Relaxed structures: P42/nmc HfO2(001) on Cmc21 Si2N2O(110)

2 cells of HfO2(001) on 1 of Si2N2O(110), with [1-10] along [001]; the film is strained by +3.5% and −3.8% in the plane and +0.7% along its normal. The learned potential PET-MAD placed the film on the substrate, for up to three pairs of terminations. DFT then relaxed up to 6 Å on each side of the interface, with the rest of the substrate held and the rest of the film rigid, and the same atoms of each slab alone.

The strained slab of P42/nmc HfO2(001) alone (14 Hf and 28 O atoms), relaxed in r2SCAN+rVV10:
42
Lattice="4.8488 0 0 0 5.2174 0 0 0 30.72" pbc="T T F"
O 0.313 0.671 6.535
O 2.738 3.28 6.535
Hf 4 1.968 7.451
Hf 1.577 4.577 7.451
O 0.203 3.438 8.349
O 2.626 0.831 8.351
O 0.094 1.055 9.242
O 2.52 3.664 9.242
Hf 1.101 2.557 10.183
Hf 3.525 5.166 10.186
O 2.375 1.282 11.157
O 4.801 3.889 11.156
O 4.79 1.285 11.801
O 2.368 3.896 11.801
Hf 3.509 2.52 12.797
Hf 1.084 5.129 12.797
O 2.3 1.212 13.823
O 4.725 3.821 13.823
O 4.725 1.212 14.365
O 2.3 3.821 14.365
Hf 1.084 2.519 15.391
Hf 3.509 5.128 15.391
O 2.3 1.217 16.416
O 4.724 3.826 16.416
O 4.724 1.217 16.959
O 2.299 3.825 16.959
Hf 3.509 2.52 17.984
Hf 1.084 5.129 17.984
O 2.31 1.202 18.986
O 4.735 3.811 18.986
O 4.733 1.208 19.617
O 2.309 3.816 19.617
Hf 1.078 2.527 20.608
Hf 3.503 5.136 20.608
O 2.309 1.237 21.574
O 4.733 3.846 21.574
O 4.735 1.244 22.331
O 2.31 3.852 22.331
Hf 3.518 2.545 23.26
Hf 1.093 5.153 23.26
O 2.308 1.239 24.202
O 4.732 3.848 24.202
